Relaxed structures from a DFT study of (2,4-dimethylpentadienyl)(ethylcyclopentadienyl)ruthenium adsorbed on amorphous Si2N2O with 1.7 NH2, 3.4 OH and 3.4 NH per nm²

They can include metastable forms and reference structures, such as a clean host or a free molecule. Learned potentials proposed many of the starting structures, and made any amorphous part.

A slab (C14H44N38O18RuSi35), relaxed in r2SCAN+rVV10 with the first 43 atoms held:
150
Lattice="10.922 0 0 0.0679 10.7905 0 0 0 36" pbc="T T F"
H 0.708 9.594 5
H 10.115 7.177 5.79
N 0.896 10.101 5.853
H 7.609 5.787 5.981
H 4.85 7.588 6.139
H 3.106 3.447 6.18
H 0.412 4.178 6.151
H 6.426 8.573 6.28
H 3.903 5.499 6.486
H 7.761 3.693 6.649
O 9.733 1.228 6.785
H 4.053 0.94 6.923
N 7.094 8.241 6.956
Si 10.594 10.637 6.956
N 2.712 3.195 7.079
Si 4.576 6.609 7.206
Si 7.427 6.565 7.23
Si 10.137 7.73 7.165
N 9.49 9.339 7.226
N 7.232 0.273 7.261
Si 1.631 9.395 7.302
H 3.095 9.39 7.338
N 7.762 3.068 7.436
Si 1.142 3.917 7.402
H 6.286 0.528 7.525
Si 8.35 1.5 7.583
N 0.922 7.84 7.628
Si 3.59 1.934 7.909
Si 7.85 9.495 7.861
N 6.018 6.035 8.082
N 8.939 6.819 8.06
N 0.775 10.541 8.269
N 3.588 7.161 8.469
O 0.424 2.97 8.571
N 1.164 5.246 8.554
Si 1.85 6.815 8.665
O 4.874 2.335 8.835
O 2.588 1.441 9.069
Si 8.107 3.356 9.133
N 8.503 1.684 9.304
N 9.365 4.446 9.44
Si 9.002 6.091 9.548
Si 0.161 4.258 9.594
Si 1.457 0.441 9.607
N 7.652 9.659 9.616
Si 6.16 5.466 9.728
N 6.686 3.828 9.955
Si 3.832 7.182 10.188
Si 7.764 0.538 10.259
Si 5.566 2.565 10.29
O 10.333 6.607 10.298
N 2.102 7.259 10.348
O 2.444 10.037 10.277
N 7.522 6.309 10.383
O 4.797 5.897 10.499
N 0.423 1.043 10.876
N 6.264 1.11 10.975
O 4.385 8.384 11.137
Si 1.802 8.781 11.074
N 0.13 9.107 11.079
O 4.594 3.367 11.292
N 0.423 4.022 11.318
Si 7.956 9.214 11.331
N 8.797 10.731 11.541
Si 10.419 7.64 11.56
Si 10.465 10.617 11.68
Si 0.826 2.417 11.858
Si 7.996 6.407 12.024
N 8.818 7.911 11.979
N 2.446 2.22 12.311
N 6.636 9.346 12.437
Si 5.922 0.193 12.471
Si 3.667 3.372 12.588
Si 10.745 5.071 12.704
N 0.362 6.74 12.709
N 2.304 8.685 12.727
Si 3.981 8.98 12.658
N 8.98 5.148 12.75
N 4.307 10.689 12.779
O 3.154 4.814 13.089
O 10.879 2.16 13.245
N 6.861 6.439 13.277
O 10.74 10.484 13.306
Si 3.235 1.139 13.425
O 6.599 1.041 13.707
Si 6.445 8.087 13.703
Si 1.37 7.671 13.791
N 4.357 2.437 13.877
N 4.776 8.192 13.931
O 6.753 3.766 13.992
Si 7.727 5.07 13.992
Si 0.319 0.905 14.23
N 0.592 4.574 14.157
Si 5.994 2.379 14.417
H 4.258 7.438 14.377
N 1.997 0.754 14.543
H 0.331 3.675 14.531
Si 2.235 5.011 14.459
H 10.815 9.136 14.493
N 2.344 6.67 14.776
O 0.483 8.484 14.898
O 7.327 8.468 15.033
H 2.225 0.199 15.361
H 3.344 3.36 15.394
H 7.862 7.734 15.365
N 8.37 5.376 15.54
H 9.517 0.909 15.637
H 9.374 5.495 15.597
H 3.142 9.153 15.583
O 10.476 0.99 15.654
O 2.808 4.116 15.691
H 2.434 6.958 15.75
N 6.225 2.193 16.098
H 8.025 4.865 16.339
H 5.72 6.62 16.374
H 5.676 9.56 16.394
H 5.947 1.308 16.503
C 3.441 9.441 16.575
H 5.933 2.946 16.705
H 4.349 5.541 16.886
C 4.79 9.685 17.003
C 5.004 6.36 17.151
H 2.692 5.541 17.679
H 1.511 9.575 17.695
C 2.586 9.681 17.696
H 7.337 7.44 17.876
Ru 3.942 7.994 18.099
C 2.482 6.397 18.306
H 1.428 6.668 18.326
C 4.764 10.079 18.377
C 5.489 6.541 18.484
C 6.933 6.889 18.727
H 7.531 5.978 18.837
H 6.839 9.978 18.777
C 3.398 10.07 18.797
H 6.069 0.768 19.028
C 5.959 10.486 19.182
C 3.173 6.59 19.54
C 4.599 6.549 19.601
H 7.068 7.488 19.63
H 3.04 10.305 19.787
H 1.532 7.55 20.53
H 5.044 6.792 20.562
C 5.834 10.215 20.675
C 2.427 6.981 20.787
H 5.624 9.159 20.857
H 4.956 0.005 21.119
H 6.755 10.481 21.196
H 2.101 6.087 21.329
H 3.04 7.582 21.461

A slab (C14H44N38O18RuSi35), relaxed in r2SCAN+rVV10 with the first 43 atoms held:
150
Lattice="10.922 0 0 0.0679 10.7905 0 0 0 36" pbc="T T F"
H 0.708 9.594 5
H 10.115 7.177 5.79
N 0.896 10.101 5.853
H 7.609 5.787 5.981
H 4.85 7.588 6.139
H 3.106 3.447 6.18
H 0.412 4.178 6.151
H 6.426 8.573 6.28
H 3.903 5.499 6.486
H 7.761 3.693 6.649
O 9.733 1.228 6.785
H 4.053 0.94 6.923
N 7.094 8.241 6.956
Si 10.594 10.637 6.956
N 2.712 3.195 7.079
Si 4.576 6.609 7.206
Si 7.427 6.565 7.23
Si 10.137 7.73 7.165
N 9.49 9.339 7.226
N 7.232 0.273 7.261
Si 1.631 9.395 7.302
H 3.095 9.39 7.338
N 7.762 3.068 7.436
Si 1.142 3.917 7.402
H 6.286 0.528 7.525
Si 8.35 1.5 7.583
N 0.922 7.84 7.628
Si 3.59 1.934 7.909
Si 7.85 9.495 7.861
N 6.018 6.035 8.082
N 8.939 6.819 8.06
N 0.775 10.541 8.269
N 3.588 7.161 8.469
O 0.424 2.97 8.571
N 1.164 5.246 8.554
Si 1.85 6.815 8.665
O 4.874 2.335 8.835
O 2.588 1.441 9.069
Si 8.107 3.356 9.133
N 8.503 1.684 9.304
N 9.365 4.446 9.44
Si 9.002 6.091 9.548
Si 0.161 4.258 9.594
Si 1.456 0.442 9.607
N 7.652 9.658 9.616
Si 6.161 5.467 9.728
N 6.686 3.829 9.954
Si 3.833 7.182 10.188
Si 7.764 0.537 10.257
Si 5.567 2.566 10.289
O 10.334 6.607 10.293
N 2.102 7.26 10.347
O 2.445 10.038 10.275
N 7.522 6.309 10.385
O 4.798 5.898 10.5
N 0.424 1.043 10.879
N 6.265 1.11 10.972
O 4.385 8.385 11.138
Si 1.8 8.782 11.071
N 0.129 9.107 11.075
O 4.595 3.368 11.293
N 0.419 4.019 11.32
Si 7.956 9.214 11.332
N 8.796 10.732 11.54
Si 10.421 7.638 11.556
Si 10.464 10.616 11.677
Si 0.828 2.416 11.862
Si 7.995 6.411 12.027
N 8.82 7.912 11.978
N 2.448 2.222 12.312
N 6.638 9.347 12.44
Si 5.926 0.194 12.468
Si 3.668 3.377 12.588
Si 10.743 5.07 12.705
N 0.367 6.735 12.7
N 2.3 8.687 12.723
Si 3.976 8.984 12.656
N 8.979 5.152 12.755
N 4.311 10.691 12.774
O 3.154 4.819 13.086
O 10.893 2.154 13.257
N 6.86 6.448 13.281
O 10.738 10.482 13.303
Si 3.241 1.14 13.421
O 6.601 1.047 13.702
Si 6.44 8.093 13.711
Si 1.368 7.669 13.783
N 4.359 2.44 13.877
N 4.767 8.2 13.933
O 6.75 3.773 13.993
Si 7.724 5.077 13.998
Si 0.332 0.892 14.232
N 0.593 4.576 14.156
Si 5.998 2.383 14.415
H 4.242 7.453 14.384
H 10.782 9.121 14.45
N 2.012 0.729 14.538
H 0.334 3.678 14.532
Si 2.235 5.016 14.457
N 2.34 6.676 14.779
O 0.445 8.472 14.869
O 7.303 8.48 15.05
H 2.247 0.161 15.346
H 3.356 3.363 15.37
H 7.819 7.742 15.404
H 9.538 0.886 15.649
N 8.357 5.381 15.55
H 9.358 5.521 15.613
O 10.497 0.966 15.662
O 2.815 4.112 15.678
H 2.431 6.962 15.756
H 4.51 9.479 15.884
N 6.233 2.191 16.094
H 8.018 4.857 16.343
H 5.654 6.786 16.369
H 1.872 9.198 16.424
H 5.986 1.298 16.499
H 5.933 2.933 16.711
H 4.393 5.563 16.841
C 4.041 9.618 16.849
C 4.981 6.419 17.141
C 2.652 9.438 17.134
H 10.731 9.62 17.538
H 2.78 5.356 17.66
H 7.217 7.673 17.869
C 4.707 9.919 18.071
Ru 3.79 7.898 18.214
H 0.168 8.045 18.233
H 5.769 10.081 18.188
C 2.497 6.142 18.344
H 1.421 6.288 18.402
C 5.473 6.58 18.472
C 10.896 9.09 18.477
C 2.452 9.635 18.544
C 6.881 7.059 18.706
H 7.566 6.208 18.781
H 9.974 9.141 19.059
C 3.732 9.921 19.113
C 1.134 9.704 19.254
H 0.911 10.761 19.446
C 3.19 6.337 19.575
C 4.614 6.448 19.607
H 6.969 7.643 19.625
H 1.23 9.235 20.238
H 3.92 10.132 20.156
H 5.054 6.693 20.57
H 1.453 6.976 20.654
C 2.44 6.561 20.858
H 2.289 5.608 21.375
H 2.972 7.234 21.535

A slab (C14H44N38O18RuSi35), relaxed in r2SCAN+rVV10 with the first 43 atoms held:
150
Lattice="10.922 0 0 0.0679 10.7905 0 0 0 36" pbc="T T F"
H 0.708 9.594 5
H 10.115 7.177 5.79
N 0.896 10.101 5.853
H 7.609 5.787 5.981
H 4.85 7.588 6.139
H 3.106 3.447 6.18
H 0.412 4.178 6.151
H 6.426 8.573 6.28
H 3.903 5.499 6.486
H 7.761 3.693 6.649
O 9.733 1.228 6.785
H 4.053 0.94 6.923
N 7.094 8.241 6.956
Si 10.594 10.637 6.956
N 2.712 3.195 7.079
Si 4.576 6.609 7.206
Si 7.427 6.565 7.23
Si 10.137 7.73 7.165
N 9.49 9.339 7.226
N 7.232 0.273 7.261
Si 1.631 9.395 7.302
H 3.095 9.39 7.338
N 7.762 3.068 7.436
Si 1.142 3.917 7.402
H 6.286 0.528 7.525
Si 8.35 1.5 7.583
N 0.922 7.84 7.628
Si 3.59 1.934 7.909
Si 7.85 9.495 7.861
N 6.018 6.035 8.082
N 8.939 6.819 8.06
N 0.775 10.541 8.269
N 3.588 7.161 8.469
O 0.424 2.97 8.571
N 1.164 5.246 8.554
Si 1.85 6.815 8.665
O 4.874 2.335 8.835
O 2.588 1.441 9.069
Si 8.107 3.356 9.133
N 8.503 1.684 9.304
N 9.365 4.446 9.44
Si 9.002 6.091 9.548
Si 0.161 4.258 9.594
Si 1.458 0.441 9.607
N 7.651 9.663 9.615
Si 6.164 5.469 9.731
N 6.686 3.829 9.955
Si 3.836 7.179 10.185
Si 7.766 0.541 10.261
Si 5.567 2.565 10.291
O 10.342 6.604 10.284
N 2.105 7.257 10.347
O 2.454 10.041 10.272
N 7.522 6.316 10.391
O 4.799 5.896 10.502
N 0.428 1.041 10.878
N 6.268 1.113 10.985
O 4.391 8.387 11.126
Si 1.809 8.783 11.062
N 0.139 9.109 11.056
O 4.584 3.361 11.289
N 0.428 4.014 11.318
Si 7.96 9.217 11.327
Si 10.43 7.643 11.54
N 8.801 10.734 11.539
Si 10.469 10.61 11.673
Si 0.829 2.41 11.867
Si 8.009 6.43 12.032
N 8.836 7.925 11.965
N 2.447 2.212 12.33
N 6.647 9.339 12.439
Si 5.933 0.184 12.478
Si 3.671 3.363 12.593
Si 10.744 5.074 12.692
N 8.991 5.155 12.716
N 0.365 6.743 12.695
N 2.31 8.677 12.716
Si 3.988 8.969 12.651
N 4.318 10.675 12.784
O 3.167 4.811 13.095
O 10.898 2.134 13.262
N 6.921 6.476 13.331
O 10.747 10.452 13.296
Si 3.244 1.123 13.43
O 6.597 1.023 13.729
Si 6.448 8.114 13.739
O 6.741 3.756 13.784
Si 1.375 7.667 13.77
N 4.362 2.425 13.881
N 4.763 8.155 13.916
Si 7.737 5.037 13.956
N 0.592 4.565 14.139
Si 0.331 0.862 14.228
H 4.251 7.372 14.315
Si 6.019 2.412 14.357
Si 2.228 4.992 14.449
N 2.014 0.692 14.542
H 0.3 3.684 14.532
H 10.775 9.061 14.562
N 2.345 6.659 14.777
O 0.52 8.46 14.917
O 7.275 8.619 15.05
H 2.226 0.033 15.285
H 3.344 3.366 15.424
H 9.523 0.812 15.612
O 10.477 0.934 15.648
N 8.303 5.05 15.551
O 2.788 4.115 15.698
H 2.169 6.886 15.75
H 9.141 5.571 15.764
H 6.868 8.412 15.912
H 3.481 8.834 15.918
N 6.35 2.412 16.035
H 8.255 4.19 16.079
H 5.636 10.35 16.246
H 4.539 5.996 16.335
H 6.111 3.256 16.543
H 6.072 1.609 16.578
H 6.327 6.009 16.654
C 3.813 9.23 16.864
C 5.338 6.222 17.037
C 4.979 10.027 17.042
H 7.71 6.98 17.327
H 2.958 5.493 17.987
C 7.439 7.749 18.038
H 8.12 8.599 18.027
Ru 5.289 8.13 18.102
C 3.229 8.993 18.139
H 2.332 8.421 18.328
H 6.92 0.539 18.447
H 4.973 2.227 18.447
C 5 6.008 18.406
C 5.129 10.293 18.45
C 3.689 5.376 18.786
H 3.82 4.298 18.926
C 6.039 0.437 19.088
C 4.04 9.642 19.116
C 6.918 7.413 19.323
C 5.412 1.81 19.355
C 5.819 6.514 19.462
H 6.151 2.518 19.735
H 3.285 5.791 19.711
H 6.391 0.017 20.034
H 4.609 1.726 20.089
H 3.854 9.667 20.18
H 7.879 9.051 20.32
H 5.426 6.392 20.469
C 7.437 8.085 20.564
H 8.228 7.475 21.013
H 6.657 8.231 21.314

A slab (C14H44N38O18RuSi35), relaxed in r2SCAN+rVV10 with the first 43 atoms held:
150
Lattice="10.922 0 0 0.0679 10.7905 0 0 0 36" pbc="T T F"
H 0.708 9.594 5
H 10.115 7.177 5.79
N 0.896 10.101 5.853
H 7.609 5.787 5.981
H 4.85 7.588 6.139
H 3.106 3.447 6.18
H 0.412 4.178 6.151
H 6.426 8.573 6.28
H 3.903 5.499 6.486
H 7.761 3.693 6.649
O 9.733 1.228 6.785
H 4.053 0.94 6.923
N 7.094 8.241 6.956
Si 10.594 10.637 6.956
N 2.712 3.195 7.079
Si 4.576 6.609 7.206
Si 7.427 6.565 7.23
Si 10.137 7.73 7.165
N 9.49 9.339 7.226
N 7.232 0.273 7.261
Si 1.631 9.395 7.302
H 3.095 9.39 7.338
N 7.762 3.068 7.436
Si 1.142 3.917 7.402
H 6.286 0.528 7.525
Si 8.35 1.5 7.583
N 0.922 7.84 7.628
Si 3.59 1.934 7.909
Si 7.85 9.495 7.861
N 6.018 6.035 8.082
N 8.939 6.819 8.06
N 0.775 10.541 8.269
N 3.588 7.161 8.469
O 0.424 2.97 8.571
N 1.164 5.246 8.554
Si 1.85 6.815 8.665
O 4.874 2.335 8.835
O 2.588 1.441 9.069
Si 8.107 3.356 9.133
N 8.503 1.684 9.304
N 9.365 4.446 9.44
Si 9.002 6.091 9.548
Si 0.161 4.258 9.594
Si 1.457 0.441 9.607
N 7.653 9.656 9.615
Si 6.162 5.468 9.729
N 6.687 3.829 9.953
Si 3.833 7.182 10.189
Si 7.765 0.535 10.254
Si 5.569 2.564 10.287
O 10.338 6.608 10.286
N 2.103 7.261 10.347
O 2.448 10.038 10.273
N 7.523 6.309 10.39
O 4.798 5.899 10.5
N 0.429 1.042 10.882
N 6.265 1.106 10.965
O 4.382 8.383 11.143
Si 1.803 8.784 11.071
N 0.131 9.107 11.073
O 4.604 3.367 11.296
N 0.419 4.017 11.321
Si 7.96 9.212 11.331
Si 10.425 7.636 11.55
N 8.798 10.731 11.537
Si 10.465 10.615 11.677
Si 0.833 2.416 11.864
Si 7.999 6.412 12.033
N 8.826 7.912 11.976
N 2.455 2.229 12.314
N 6.64 9.344 12.438
Si 5.929 0.189 12.46
Si 3.677 3.381 12.591
Si 10.748 5.069 12.707
N 0.371 6.731 12.69
N 2.297 8.691 12.726
Si 3.975 8.984 12.663
N 8.982 5.153 12.761
N 4.316 10.69 12.77
O 3.17 4.828 13.087
O 10.906 2.152 13.264
N 6.868 6.452 13.292
O 10.731 10.479 13.303
Si 3.247 1.14 13.416
O 6.613 1.046 13.684
Si 6.441 8.1 13.716
Si 1.36 7.672 13.779
N 4.363 2.441 13.881
N 4.764 8.195 13.94
O 6.745 3.769 13.976
Si 7.721 5.072 13.999
Si 0.341 0.881 14.231
N 0.608 4.576 14.157
H 4.24 7.417 14.336
Si 6.006 2.374 14.403
H 10.73 9.088 14.434
N 2.022 0.712 14.527
H 0.349 3.678 14.533
Si 2.249 5.028 14.456
N 2.338 6.687 14.778
O 0.407 8.453 14.855
O 7.325 8.518 15.028
H 2.252 0.067 15.278
H 3.371 3.375 15.357
H 7.7 7.766 15.504
N 8.318 5.327 15.575
H 9.561 0.828 15.662
O 10.515 0.954 15.666
O 2.847 4.132 15.678
H 9.297 5.575 15.652
H 2.37 6.973 15.762
N 6.265 2.156 16.076
H 3.467 9.046 16.174
H 8.07 4.669 16.3
H 6.164 1.219 16.439
H 4.673 7.726 16.574
H 1.765 9.57 16.562
H 5.885 2.823 16.731
C 2.725 9.233 16.943
H 0.143 6.921 16.995
H 10.523 9.501 17.285
H 4.819 6.165 17.484
C 4.51 7.208 17.509
H 9.177 8.399 17.54
H 1.89 4.95 17.554
C 0.622 6.751 17.948
C 9.773 9.185 18.009
C 1.554 5.716 18.238
C 3.079 9.758 18.225
H 9.11 10.03 18.202
H 1.223 0.135 18.415
Ru 2.589 7.664 18.419
H 2.705 1.062 18.546
C 2.236 0.11 18.819
C 4.706 7.872 18.756
C 4.082 9.13 19.025
C 0.467 7.572 19.113
C 10.41 8.691 19.302
C 1.998 5.89 19.584
H 5.383 6.123 19.795
H 6.527 7.459 19.808
H 10.902 9.518 19.822
H 2.184 0.057 19.908
C 5.464 7.208 19.874
H 9.622 8.341 19.98
H 4.207 9.523 20.031
H 2.701 5.257 20.105
C 1.333 7.035 20.119
H 5.102 7.514 20.857
H 1.429 7.412 21.127
